Relaxed structures from a DFT study of Al on Si's site next to F on O's site in SiO2 (P3221)

They can include metastable forms, forms that only their symmetry keeps from distorting, and reference structures, such as a clean host or a free molecule. Many lattices were held, and may come from another functional. Learned potentials proposed many of the starting structures, and made any amorphous part.

A supercell with the defect (1 Al, 1 F, 95 O and 47 Si atoms, charge -1, net moment 1 μB), relaxed in HSE06:
144
Lattice="-12.2981 4.2602 0 -2.4596 -12.7805 0 7.3788 4.2602 10.8321" pbc="T T T"
Si -6.009 -10.501 0.039
Si -8.538 -6.273 0.038
Si -8.527 2.261 0
O -2.168 -5.942 0.596
O -9.564 -1.785 0.649
O -4.627 -1.78 0.641
O -11.995 2.478 0.636
O -7.071 2.503 0.645
O -4.564 -10.251 0.681
O -12.049 -6.032 0.667
O -7.11 -5.997 0.723
O -2.199 -11.337 0.859
O -12.038 -2.506 1.139
O -7.095 -2.495 1.141
O -2.161 -2.5 1.146
O -9.581 -6.784 1.157
O -4.637 -6.725 1.158
O -9.532 1.771 1.161
O -4.597 1.792 1.171
Si -3.448 -10.76 1.777
Si -1.221 -6.563 1.769
Si -11.031 -6.526 1.811
Si -8.542 -2.258 1.801
Si -3.605 -2.238 1.804
Si -10.994 1.986 1.801
Si -6.055 2.024 1.805
Si -6.064 -6.484 1.857
O -1.809 -7.93 2.295
O -11.509 0.593 2.42
O -11.539 -7.903 2.469
O -6.588 -7.856 2.512
O -9.052 -3.632 2.464
O -4.11 -3.599 2.497
O -6.576 0.645 2.457
O -1.611 0.68 2.473
O -1.095 -5.433 2.935
O -8.443 -1.127 2.949
O -3.514 -1.08 2.919
O -10.923 -5.4 2.959
O -5.974 -5.353 3.003
O 1.374 -1.173 2.976
O -5.998 3.149 2.958
F -4.216 -9.492 3.231
Si -7.527 -8.509 3.644
Al -2.809 -8.496 3.584
Si -9.999 -4.26 3.611
Si -0.168 -4.29 3.565
Si -7.52 0.017 3.604
Si -2.567 0.043 3.588
Si -10.008 4.243 3.627
Si -5.067 -4.194 3.654
O -3.627 -7.129 4.218
O -1.088 -3.124 4.196
O -6.048 -3.036 4.207
O -8.482 1.141 4.238
O -8.483 -7.383 4.287
O -10.935 -3.124 4.255
O -3.535 1.135 4.269
O 1.346 1.088 4.291
O 0.763 -4.884 4.745
O -1.651 -0.62 4.742
O -1.834 -9.218 4.798
O -9.062 -4.876 4.77
O -6.598 -0.571 4.792
O -9.049 3.629 4.773
O -4.183 3.625 4.826
O -4.195 -4.701 4.909
Si -8.555 -6.251 5.432
Si 1.269 -6.26 5.405
Si -3.645 -6.14 5.437
Si -6.096 -1.97 5.416
Si -1.141 -2.011 5.362
Si -8.537 2.248 5.411
Si -3.615 2.246 5.432
Si 1.236 2.252 5.417
O 0.315 -1.801 6.015
O -7.076 2.469 6.047
O 2.712 2.504 6.049
O -7.105 -6.006 6.082
O -2.192 -5.911 6.118
O -4.644 -1.777 6.083
O -9.579 -1.748 6.061
O -2.175 2.485 6.104
O -2.146 -2.493 6.523
O -4.619 -6.692 6.617
O 0.259 -6.747 6.561
O -7.118 -2.481 6.552
O 2.765 -2.51 6.58
O -4.623 1.714 6.58
O 0.298 1.683 6.621
O -7.114 6.053 6.586
Si -6.082 -6.498 7.231
Si -1.184 -6.486 7.228
Si -3.593 -2.301 7.191
Si 1.3 -2.265 7.203
Si -8.565 -2.244 7.213
Si -6.077 1.978 7.215
Si -1.153 1.975 7.243
Si 3.717 2.033 7.21
O -4.026 -3.732 7.795
O -1.702 -7.874 7.86
O 3.226 -7.889 7.857
O 0.788 -3.636 7.872
O -6.609 0.616 7.883
O -1.69 0.601 7.89
O 3.228 0.645 7.866
O -4.134 4.895 7.866
O 1.349 -1.122 8.34
O -6.019 -5.378 8.395
O -1.048 -5.413 8.43
O 3.806 -5.386 8.372
O -3.516 -1.208 8.38
O -6.003 3.12 8.35
O -1.074 3.103 8.399
O 3.792 3.159 8.368
Si 2.304 -8.516 9.024
Si -5.001 -4.269 8.964
Si -7.55 -0.003 9.041
Si -2.617 -0.043 9.036
Si 2.282 0.01 9.004
Si -5.061 4.243 9.013
Si -0.149 4.261 9.022
Si -0.111 -4.266 9.055
O -5.845 -3.011 9.477
O 1.411 -7.373 9.715
O -1.042 -3.13 9.713
O 3.816 -3.119 9.682
O -3.566 1.084 9.683
O 1.347 1.144 9.659
O -6 5.365 9.678
O -1.088 5.388 9.687
O -4.114 3.602 10.145
O 5.71 3.601 10.145
O -4.123 -4.884 10.172
O 0.848 -4.868 10.201
O -6.624 -0.641 10.191
O -1.68 -0.643 10.204
O 3.201 -0.622 10.163
O 0.802 3.65 10.178
Si -6.07 -2.049 10.748
Si 3.751 -1.981 10.829
Si -3.639 2.223 10.828
Si 6.23 2.24 10.819
Si 1.298 2.26 10.822
